Relaxed structures from a DFT study of a Si dangling bond (backed by two Si and one O) near the interface of SiO2 on Si(001)

They can include metastable forms and reference structures, such as a clean host or a free molecule. Learned potentials proposed many of the starting structures, and made any amorphous part.

A reaction's end (H6O86Si166), relaxed in r2SCAN:
258
Lattice="12.1738 0 0 0 12.1738 0 -0.3008 0.1299 29.8115" pbc="T T T"
O 0.972 8.327 -0.001
O 5.978 6.07 0.1
Si 9.365 11.251 0.108
O 3.816 1.39 0.21
Si 2.467 8.95 0.402
Si 2.265 0.925 0.537
O 10.423 10.09 0.476
Si 4.489 5.552 0.635
Si 11.732 7.678 0.63
Si 7.12 10.567 0.626
Si 5.294 1.923 0.696
Si 11.913 3.91 0.73
Si 7.465 6.617 0.669
Si 9.565 3.285 0.891
O 9.883 0.306 1.01
Si 2.327 10.983 1.678
Si 3.523 7.34 1.822
Si 6.119 0.08 1.922
Si 1.12 2.435 1.947
Si 7.208 8.589 1.93
Si 10.912 9.433 1.921
Si 8.418 4.967 2.034
Si 12.105 5.87 1.982
Si 4.826 3.737 2.069
Si 9.666 1.396 2.217
Si 4.178 11.562 3.144
Si 5.329 8.01 3.24
Si 0.519 10.419 3.162
Si 2.923 3.142 3.314
Si 1.768 6.642 3.258
Si 9.044 9.095 3.329
Si 7.809 0.69 3.433
Si 11.586 1.785 3.448
Si 6.647 4.286 3.41
Si 10.251 5.557 3.387
Si 1.127 8.551 4.542
Si 3.549 1.221 4.561
Si 5.995 6.181 4.643
Si 4.755 9.806 4.628
Si 10.879 3.681 4.694
Si 2.367 4.919 4.723
Si 8.445 10.963 4.669
Si -0.045 12.111 4.721
Si 7.207 2.483 4.788
Si 9.653 7.346 4.761
Si 1.782 0.611 6.018
Si 5.334 1.836 6.021
Si 0.523 4.309 6.048
Si 4.203 5.531 6.041
Si 11.524 7.974 6.019
Si 2.932 9.16 5.972
Si 6.597 10.371 6.011
Si 10.264 11.559 6.046
Si 9.066 3.075 6.079
Si 7.8 6.74 6.062
Si 9.67 1.231 7.398
Si 1.145 2.456 7.369
Si 4.777 3.677 7.382
Si 8.429 4.905 7.414
Si -0.072 6.139 7.393
Si 3.569 7.359 7.379
Si 7.202 8.564 7.415
Si 10.88 9.758 7.419
Si 2.359 10.968 7.383
Si 5.986 12.196 7.38
Si 7.823 0.639 8.735
Si 11.495 1.859 8.744
Si 2.958 3.078 8.743
Si 10.27 5.525 8.75
Si 1.755 6.734 8.748
Si 6.599 4.274 8.758
Si 5.384 7.946 8.776
Si 9.043 9.147 8.774
Si 0.53 10.396 8.759
Si 4.173 11.574 8.751
Si -0.077 0.055 10.119
Si 3.565 1.245 10.098
Si 7.23 2.46 10.114
Si 10.896 3.694 10.107
Si 2.376 4.906 10.106
Si 5.988 6.096 10.133
Si 9.635 7.306 10.138
Si 1.121 8.553 10.099
Si 4.777 9.773 10.132
Si 8.433 10.999 10.104
Si 1.743 0.662 11.485
Si 5.396 1.843 11.455
Si 9.059 3.103 11.466
Si 0.571 4.289 11.463
Si 4.171 5.498 11.519
Si 7.813 6.681 11.513
Si 11.476 7.928 11.462
Si 2.934 9.149 11.464
Si 6.61 10.397 11.47
Si 10.257 11.629 11.46
Si 9.671 1.299 12.825
Si -0.035 6.103 12.814
Si 7.189 8.55 12.797
Si 10.806 9.761 12.772
Si 2.307 10.974 12.803
Si 6.009 12.222 12.842
Si 1.2 2.499 12.878
Si 4.813 3.643 12.851
Si 8.445 4.864 12.919
Si 3.531 7.348 12.857
Si 8.978 9.204 14.14
Si 0.457 10.299 14.121
Si 4.144 11.551 14.139
Si 7.844 0.729 14.191
Si 11.499 1.938 14.185
Si 10.354 5.508 14.189
Si 5.372 7.975 14.17
Si 3.058 3.018 14.289
Si 6.583 4.223 14.287
Si 1.739 6.693 14.253
Si 9.718 7.397 15.435
Si -0.009 12.219 15.367
Si 5.98 6.162 15.498
Si 8.426 11.069 15.48
Si 3.638 1.116 15.629
Si 10.932 3.717 15.647
Si 2.51 4.893 15.61
Si 1.055 8.528 15.58
Si 4.774 9.777 15.556
Si 7.165 2.391 15.755
H 11.145 0.14 16.594
Si 7.948 6.586 16.66
Si 1.835 0.127 16.801
Si 2.836 9.355 16.829
Si 6.457 10.915 16.756
Si 8.898 3.549 16.897
Si 0.689 4.332 16.939
Si 11.251 8.447 16.883
Si 5.569 1.042 17.012
Si 4.309 5.575 17.027
O 8.3 5.06 17.14
O 10.784 9.967 17.185
O 2.336 10.832 17.323
Si 9.955 11.389 17.331
O 0.4 5.793 17.601
H 4.794 4.351 17.734
O 7.85 7.613 17.926
O 1.267 0.785 18.177
O 1.05 3.371 18.213
O 3.067 8.431 18.178
O 6.896 10.146 18.162
O 9.242 3.099 18.435
O 11.326 7.847 18.404
Si 4.14 7.303 18.665
Si 11.709 6.35 18.848
Si 7.028 8.671 18.82
Si 1.59 2.099 19.049
O 10.377 5.464 18.997
O 5.535 8.076 18.976
Si 4.619 1.345 19.206
O 3.203 2.183 19.238
Si 9.677 4.143 19.605
O 4.34 12.018 19.806
O 3.712 6.715 20.142
O 5.624 2.141 20.2
O 0.428 6.337 20.174
O 7.835 8.818 20.21
O 8.404 4.633 20.443
O 0.794 1.968 20.452
O 10.771 3.413 20.506
H 2.139 11.012 20.576
O 6.07 5.719 20.799
Si 3.468 11.39 21.048
O 8.007 1.476 21.075
H 2.414 7.967 21.108
O 8.718 11.145 21.13
O 10.599 0.868 21.151
Si 11.546 2.192 21.192
Si 4.705 6.353 21.396
Si 6.558 2.031 21.516
Si 7.27 4.925 21.531
Si 8.122 9.699 21.538
Si 9.113 0.441 21.647
Si 0.545 6.938 21.666
O 4.207 10.094 21.677
O 1.726 8.032 21.778
O 6.73 3.518 22.131
O 11.324 7.645 22.055
O 3.353 0.351 22.201
O 5.065 7.698 22.205
O 4.002 5.238 22.326
O 6.722 9.823 22.324
O 9.197 9.028 22.519
O 5.869 1.07 22.636
O 0.783 5.665 22.638
Si 5.234 9.259 22.591
O 11.789 2.649 22.725
O 7.779 5.844 22.766
Si 4.342 1.132 23.206
O 3.904 2.681 23.17
O 9.971 4.57 23.196
Si 10.395 8.232 23.224
O 9.02 0.532 23.264
Si 3.877 4.227 23.584
Si 11.002 3.509 23.85
Si 8.958 5.648 23.859
O 9.745 7.033 24.108
Si 1.077 5.301 24.176
O 11.291 9.148 24.223
O 4.977 9.43 24.19
O 2.456 4.493 24.293
O 11.294 0.233 24.457
Si 9.844 0.932 24.587
O 4.249 0.446 24.678
O 10.095 2.519 24.746
O -0.094 4.324 24.739
O 5.046 4.508 24.678
O 1.143 6.666 25.023
O 1.697 11.993 24.957
O 4.803 7.049 25.127
O 8.389 5.105 25.262
Si 5.432 8.504 25.446
O 7.06 8.491 25.595
Si 0.22 12.157 25.601
Si 11.18 9.377 25.832
Si 3.087 12.274 25.754
O 9.059 0.444 25.89
Si 4.946 5.618 25.855
O 9.586 9.426 26.091
O -0.244 10.75 26.298
Si 1.119 7.375 26.473
O 2.261 8.522 26.497
O 0.314 1.318 26.558
O 11.864 8.133 26.633
Si 8.07 9.262 26.612
O 2.911 1.394 26.724
Si 7.75 5.071 26.738
O 6.282 5.745 26.745
O 3.31 11.004 26.725
O 3.676 5.251 26.765
O 7.452 10.748 26.81
O 4.819 8.972 26.875
O 7.456 3.549 27.18
Si 8.274 12.092 27.178
Si 3.324 9.478 27.25
Si 1.558 1.927 27.45
O 1.75 3.548 27.61
O 1.383 6.206 27.586
O 7.266 1.031 27.754
Si 2.476 5.005 27.808
O 8.733 5.871 27.753
O 8.167 8.467 28.015
Si 7.283 2.513 28.399
O 9.322 11.727 28.354
Si 8.739 7.15 28.785
O 3.021 9.381 28.84
O 1.272 1.21 28.878
H -0.16 4.279 29.133
O 5.891 2.612 29.238
H 6.032 10.481 29.194
O 8.56 2.793 29.345
O 3.158 5.154 29.273
O 10.268 7.423 29.318

A reaction's end (H6O86Si166), relaxed in r2SCAN:
258
Lattice="12.1738 0 0 0 12.1738 0 -0.3008 0.1299 29.8115" pbc="T T T"
O 0.974 8.327 -0.001
O 5.979 6.07 0.1
Si 9.366 11.25 0.108
O 3.817 1.389 0.21
Si 2.469 8.95 0.403
Si 2.267 0.924 0.538
O 10.425 10.089 0.476
Si 4.491 5.553 0.636
Si 11.735 7.678 0.63
Si 7.122 10.566 0.626
Si 5.296 1.922 0.697
Si 11.915 3.91 0.729
Si 7.467 6.618 0.669
Si 9.567 3.285 0.89
O 9.885 0.306 1.01
Si 2.329 10.982 1.679
Si 3.525 7.34 1.823
Si 6.12 0.079 1.923
Si 1.122 2.435 1.947
Si 7.21 8.589 1.93
Si 10.914 9.432 1.921
Si 8.42 4.966 2.033
Si 12.108 5.869 1.981
Si 4.827 3.737 2.069
Si 9.668 1.395 2.216
Si 4.18 11.561 3.146
Si 5.332 8.01 3.24
Si 0.521 10.418 3.162
Si 2.925 3.141 3.314
Si 1.771 6.641 3.258
Si 9.046 9.094 3.329
Si 7.811 0.689 3.433
Si 11.587 1.783 3.447
Si 6.649 4.285 3.409
Si 10.254 5.555 3.385
Si 1.129 8.55 4.542
Si 3.55 1.221 4.562
Si 5.997 6.179 4.642
Si 4.756 9.804 4.629
Si 10.881 3.679 4.693
Si 2.369 4.918 4.722
Si 8.447 10.962 4.669
Si -0.044 12.11 4.722
Si 7.209 2.482 4.788
Si 9.656 7.344 4.759
Si 1.784 0.61 6.018
Si 5.336 1.835 6.021
Si 0.525 4.307 6.047
Si 4.206 5.53 6.039
Si 11.526 7.972 6.019
Si 2.934 9.157 5.973
Si 6.599 10.369 6.011
Si 10.265 11.557 6.047
Si 9.068 3.073 6.079
Si 7.805 6.737 6.059
Si 9.672 1.229 7.399
Si 1.145 2.455 7.369
Si 4.779 3.677 7.383
Si 8.431 4.904 7.414
Si -0.071 6.136 7.392
Si 3.569 7.354 7.379
Si 7.207 8.56 7.41
Si 10.881 9.756 7.419
Si 2.36 10.966 7.382
Si 5.988 12.195 7.38
Si 7.824 0.639 8.735
Si 11.496 1.858 8.745
Si 2.958 3.079 8.741
Si 1.755 6.727 8.75
Si 4.174 11.573 8.749
Si 6.602 4.273 8.76
Si 10.272 5.523 8.75
Si 5.39 7.94 8.769
Si 9.044 9.146 8.774
Si 0.532 10.394 8.759
Si -0.074 0.054 10.119
Si 3.563 1.246 10.094
Si 7.233 2.459 10.116
Si 10.898 3.693 10.109
Si 2.373 4.9 10.114
Si 5.987 6.094 10.135
Si 9.637 7.305 10.138
Si 1.124 8.549 10.096
Si 4.785 9.766 10.12
Si 8.435 10.998 10.103
Si 5.392 1.846 11.45
Si 2.948 9.138 11.447
Si 1.746 0.661 11.485
Si 9.062 3.104 11.47
Si 0.567 4.278 11.476
Si 4.17 5.495 11.524
Si 7.815 6.68 11.511
Si 11.479 7.926 11.462
Si 6.61 10.396 11.466
Si 10.259 11.626 11.459
Si 9.679 1.298 12.826
Si -0.035 6.102 12.816
Si 7.187 8.549 12.794
Si 10.831 9.767 12.773
Si 2.332 10.962 12.774
Si 5.995 12.224 12.833
Si 1.186 2.484 12.895
Si 4.807 3.638 12.855
Si 8.444 4.865 12.923
Si 3.531 7.348 12.86
Si 8.989 9.198 14.126
Si 0.499 10.325 14.096
Si 4.14 11.553 14.139
Si 7.828 0.748 14.167
Si 11.496 1.903 14.216
Si 10.355 5.512 14.193
Si 5.372 7.979 14.174
Si 3.05 3.012 14.292
Si 6.578 4.226 14.287
Si 1.736 6.696 14.257
Si 9.719 7.403 15.444
Si 8.367 11.067 15.444
Si -0.101 12.155 15.425
Si 5.975 6.165 15.5
Si 3.59 1.102 15.637
Si 10.924 3.712 15.644
Si 2.505 4.891 15.609
Si 1.05 8.546 15.567
Si 4.773 9.783 15.56
Si 7.151 2.393 15.756
Si 7.943 6.592 16.663
Si 10.279 11.441 16.73
Si 1.773 0.105 16.817
Si 2.829 9.355 16.83
Si 6.441 10.928 16.789
Si 8.891 3.554 16.898
Si 0.683 4.323 16.935
Si 11.25 8.465 16.897
Si 5.539 1.05 17.007
Si 4.304 5.574 17.028
O 8.294 5.065 17.144
O 10.732 9.961 17.267
O 2.32 10.823 17.335
O 0.401 5.782 17.603
H 4.795 4.351 17.735
H 10.033 0.155 17.898
O 7.844 7.624 17.924
O 1.26 0.767 18.215
O 1.041 3.355 18.204
O 3.065 8.426 18.176
O 6.888 10.161 18.186
O 9.238 3.104 18.437
O 11.349 7.847 18.407
Si 4.14 7.302 18.666
Si 11.715 6.346 18.848
Si 7.027 8.677 18.828
O 10.373 5.473 18.997
O 5.533 8.078 18.978
Si 1.585 2.097 19.058
Si 4.61 1.351 19.209
O 3.197 2.192 19.246
Si 9.673 4.152 19.606
O 4.336 12.024 19.808
O 3.709 6.718 20.144
O 5.622 2.145 20.198
O 0.43 6.326 20.178
O 7.832 8.814 20.219
O 8.399 4.641 20.443
O 0.792 1.984 20.465
O 10.766 3.424 20.509
H 2.138 11.011 20.585
O 6.064 5.721 20.802
O 10.593 0.876 21.141
O 8.004 1.48 21.073
H 2.409 7.969 21.104
O 8.716 11.151 21.125
Si 3.467 11.394 21.052
Si 11.539 2.201 21.195
Si 4.7 6.359 21.399
Si 6.555 2.035 21.515
Si 7.266 4.929 21.533
Si 8.124 9.703 21.54
Si 9.11 0.447 21.648
Si 0.544 6.932 21.668
O 4.213 10.102 21.681
O 1.724 8.028 21.778
O 6.729 3.521 22.132
O 11.322 7.639 22.055
O 3.349 0.356 22.204
O 5.065 7.704 22.204
O 3.997 5.247 22.333
O 6.727 9.826 22.33
O 9.205 9.04 22.52
O 5.867 1.074 22.635
O 0.782 5.663 22.642
Si 5.237 9.264 22.594
O 11.777 2.65 22.731
O 7.775 5.848 22.768
Si 4.341 1.136 23.207
O 3.903 2.686 23.169
O 9.967 4.575 23.201
Si 10.398 8.235 23.224
O 9.022 0.538 23.264
Si 3.875 4.231 23.588
Si 10.996 3.514 23.858
Si 8.954 5.654 23.861
O 9.739 7.04 24.109
Si 1.076 5.301 24.181
O 11.297 9.146 24.223
O 4.978 9.433 24.193
O 2.454 4.492 24.299
O 11.294 0.239 24.458
Si 9.843 0.936 24.589
O 4.249 0.451 24.679
O -0.097 4.326 24.744
O 5.044 4.51 24.681
O 10.089 2.524 24.754
O 1.142 6.667 25.027
O 1.697 11.996 24.957
O 4.805 7.051 25.127
O 8.384 5.111 25.263
Si 5.434 8.506 25.447
O 7.062 8.491 25.596
Si 0.22 12.16 25.601
Si 11.182 9.379 25.832
Si 3.088 12.276 25.755
O 9.059 0.441 25.89
Si 4.945 5.62 25.857
O 9.588 9.428 26.088
O -0.243 10.753 26.297
Si 1.119 7.376 26.476
O 2.263 8.522 26.498
O 0.314 1.321 26.559
O 11.865 8.137 26.636
Si 8.073 9.262 26.611
O 2.911 1.395 26.725
Si 7.748 5.072 26.741
O 6.28 5.746 26.75
O 3.311 11.005 26.723
O 3.674 5.256 26.766
O 7.452 10.747 26.811
O 4.821 8.973 26.877
O 7.455 3.55 27.18
Si 8.275 12.091 27.179
Si 3.325 9.479 27.251
Si 1.558 1.929 27.451
O 1.751 3.55 27.611
O 1.382 6.208 27.589
O 7.267 1.032 27.754
Si 2.475 5.008 27.809
O 8.733 5.87 27.756
O 8.172 8.467 28.014
Si 7.284 2.513 28.399
O 9.324 11.727 28.355
Si 8.741 7.15 28.786
O 3.023 9.384 28.841
O 1.274 1.211 28.879
H -0.158 4.279 29.132
O 5.893 2.611 29.239
H 6.033 10.48 29.195
O 8.562 2.793 29.343
O 3.159 5.155 29.274
O 10.271 7.421 29.318

A reaction's end (H6O86Si166), relaxed in r2SCAN:
258
Lattice="12.1738 0 0 0 12.1738 0 -0.3008 0.1299 29.8115" pbc="T T T"
O 0.975 8.329 -0.001
O 5.98 6.071 0.1
Si 9.366 11.251 0.109
O 3.819 1.389 0.211
Si 2.47 8.951 0.403
Si 2.268 0.925 0.537
O 10.425 10.09 0.477
Si 4.491 5.553 0.636
Si 11.735 7.679 0.63
Si 7.122 10.567 0.627
Si 5.297 1.923 0.697
Si 11.915 3.91 0.73
Si 7.468 6.619 0.669
Si 9.568 3.285 0.891
O 9.884 0.306 1.011
Si 2.33 10.984 1.68
Si 3.525 7.341 1.823
Si 6.12 0.08 1.923
Si 1.122 2.435 1.948
Si 7.21 8.59 1.93
Si 10.915 9.433 1.922
Si 8.42 4.967 2.032
Si 12.109 5.87 1.981
Si 4.827 3.738 2.069
Si 9.668 1.396 2.217
Si 4.18 11.562 3.147
Si 5.332 8.011 3.24
Si 0.521 10.418 3.163
Si 2.925 3.142 3.315
Si 1.771 6.642 3.258
Si 9.046 9.094 3.329
Si 7.811 0.69 3.434
Si 11.588 1.784 3.448
Si 6.649 4.286 3.409
Si 10.253 5.556 3.384
Si 1.13 8.55 4.543
Si 3.551 1.222 4.564
Si 5.997 6.18 4.643
Si 4.756 9.805 4.63
Si 10.88 3.68 4.692
Si 2.369 4.918 4.723
Si 8.446 10.963 4.669
Si -0.044 12.11 4.722
Si 7.209 2.483 4.788
Si 9.656 7.344 4.759
Si 1.784 0.609 6.019
Si 5.336 1.838 6.024
Si 0.523 4.308 6.046
Si 4.205 5.53 6.041
Si 11.526 7.972 6.019
Si 2.934 9.157 5.974
Si 6.599 10.37 6.012
Si 10.265 11.557 6.047
Si 9.068 3.075 6.079
Si 7.805 6.738 6.059
Si 9.671 1.23 7.397
Si 1.142 2.455 7.367
Si 4.78 3.68 7.387
Si 8.432 4.905 7.414
Si -0.072 6.137 7.393
Si 3.568 7.354 7.381
Si 7.208 8.561 7.411
Si 10.882 9.756 7.419
Si 2.36 10.965 7.384
Si 5.987 12.196 7.381
Si 7.824 0.639 8.735
Si 11.494 1.857 8.745
Si 2.954 3.08 8.738
Si 6.605 4.278 8.764
Si 10.271 5.524 8.752
Si 1.753 6.726 8.751
Si 5.391 7.94 8.769
Si 9.045 9.145 8.774
Si 0.531 10.394 8.761
Si 4.174 11.573 8.752
Si -0.077 0.053 10.12
Si 3.552 1.247 10.091
Si 7.234 2.459 10.116
Si 10.898 3.693 10.107
Si 2.369 4.896 10.115
Si 5.992 6.101 10.141
Si 9.639 7.307 10.141
Si 1.123 8.548 10.098
Si 4.785 9.763 10.122
Si 8.437 10.998 10.102
Si 5.383 1.851 11.437
Si 2.946 9.14 11.449
Si 1.74 0.66 11.489
Si 9.064 3.103 11.47
Si 0.565 4.269 11.479
Si 4.17 5.494 11.518
Si 7.82 6.69 11.524
Si 11.479 7.925 11.466
Si 6.614 10.395 11.464
Si 10.257 11.626 11.463
Si 9.69 1.301 12.83
Si 4.803 3.638 12.85
Si -0.034 6.096 12.814
Si 7.202 8.567 12.816
Si 10.848 9.772 12.777
Si 2.319 10.959 12.778
Si 5.98 12.225 12.813
Si 1.172 2.473 12.907
Si 8.444 4.863 12.923
Si 3.532 7.344 12.853
Si 7.806 0.776 14.132
Si 0.495 10.333 14.117
Si 4.133 11.551 14.127
Si 11.497 1.875 14.249
Si 10.356 5.498 14.191
Si 5.373 7.974 14.17
Si 9.03 9.192 14.154
Si 3.047 3.008 14.286
Si 6.574 4.223 14.284
Si 1.74 6.687 14.253
Si 8.247 11.062 15.372
Si 5.97 6.16 15.498
Si 9.72 7.374 15.459
Si 4.731 9.765 15.544
Si -0.149 12.122 15.474
Si 3.594 1.101 15.623
Si 10.921 3.703 15.648
Si 2.503 4.883 15.607
Si 1.039 8.528 15.557
Si 7.146 2.39 15.756
H 9.067 11.672 16.594
Si 7.933 6.578 16.666
Si 1.776 0.107 16.785
Si 2.801 9.343 16.826
Si 6.371 10.917 16.773
Si 8.89 3.545 16.899
Si 0.681 4.319 16.934
Si 11.253 8.438 16.892
Si 5.528 1.05 17.004
Si 4.299 5.572 17.027
O 8.279 5.051 17.146
O 10.704 9.929 17.206
O 2.309 10.819 17.318
Si 10.579 11.571 17.333
O 0.404 5.781 17.6
H 4.795 4.352 17.733
O 7.836 7.609 17.927
O 6.895 10.155 18.145
O 1.297 0.771 18.198
O 1.042 3.356 18.206
O 3.05 8.422 18.174
O 9.23 3.096 18.439
O 11.358 7.842 18.413
Si 4.134 7.305 18.661
Si 11.717 6.337 18.848
Si 7.022 8.68 18.812
O 10.376 5.461 18.986
O 5.523 8.094 18.963
Si 1.594 2.097 19.053
Si 4.61 1.354 19.209
O 3.204 2.206 19.255
Si 9.674 4.144 19.603
O 4.332 12.026 19.805
O 3.715 6.72 20.141
O 5.634 2.14 20.192
O 0.427 6.309 20.18
O 7.822 8.831 20.203
O 8.406 4.641 20.444
O 0.794 1.972 20.456
O 10.769 3.415 20.503
H 2.138 11.009 20.585
O 6.071 5.726 20.797
O 8.013 1.485 21.08
H 2.414 7.95 21.097
O 8.715 11.153 21.125
Si 3.467 11.394 21.051
O 10.601 0.872 21.159
Si 11.546 2.197 21.193
Si 4.706 6.359 21.396
Si 6.56 2.035 21.514
Si 7.27 4.93 21.53
Si 8.122 9.705 21.532
Si 9.114 0.446 21.651
Si 0.545 6.927 21.665
O 4.216 10.104 21.678
O 1.722 8.026 21.763
O 6.727 3.523 22.128
O 11.325 7.635 22.054
O 3.351 0.356 22.203
O 5.067 7.705 22.203
O 4.004 5.246 22.329
O 6.729 9.825 22.33
O 9.205 9.03 22.502
O 5.87 1.073 22.632
O 0.788 5.661 22.643
Si 5.239 9.264 22.593
O 11.79 2.659 22.725
O 7.776 5.846 22.767
Si 4.344 1.136 23.206
O 3.908 2.686 23.168
O 9.973 4.578 23.199
Si 10.397 8.234 23.218
O 9.019 0.528 23.268
Si 3.881 4.231 23.586
Si 11.002 3.515 23.852
Si 8.957 5.653 23.86
O 9.739 7.042 24.106
Si 1.08 5.3 24.182
O 11.292 9.15 24.217
O 4.979 9.433 24.191
O 2.459 4.491 24.297
O 11.297 0.24 24.455
Si 9.846 0.935 24.587
O 4.252 0.452 24.679
O 10.092 2.523 24.743
O -0.093 4.325 24.745
O 5.048 4.512 24.68
O 1.149 6.666 25.026
O 1.7 11.997 24.956
O 4.805 7.053 25.128
O 8.389 5.11 25.263
Si 5.434 8.507 25.447
O 7.062 8.493 25.595
Si 0.223 12.161 25.599
Si 11.182 9.379 25.827
Si 3.09 12.278 25.754
O 9.066 0.447 25.893
Si 4.947 5.621 25.857
O 9.588 9.428 26.087
O -0.241 10.752 26.292
Si 1.121 7.377 26.474
O 2.263 8.525 26.499
O 0.316 1.32 26.559
O 11.866 8.136 26.629
Si 8.073 9.264 26.61
O 2.913 1.397 26.724
Si 7.75 5.074 26.739
O 6.282 5.747 26.747
O 3.313 11.007 26.724
O 3.677 5.255 26.766
O 7.455 10.751 26.809
O 4.821 8.975 26.876
O 7.457 3.552 27.181
Si 8.278 12.094 27.179
Si 3.326 9.481 27.251
Si 1.56 1.929 27.451
O 1.751 3.55 27.61
O 1.384 6.21 27.588
O 7.269 1.033 27.754
Si 2.477 5.008 27.809
O 8.735 5.873 27.755
O 8.172 8.47 28.014
Si 7.286 2.514 28.399
O 9.325 11.727 28.356
Si 8.741 7.152 28.785
O 3.023 9.386 28.841
O 1.275 1.212 28.879
H -0.158 4.278 29.132
O 5.894 2.612 29.24
H 6.034 10.482 29.195
O 8.564 2.793 29.344
O 3.16 5.156 29.274
O 10.271 7.423 29.318
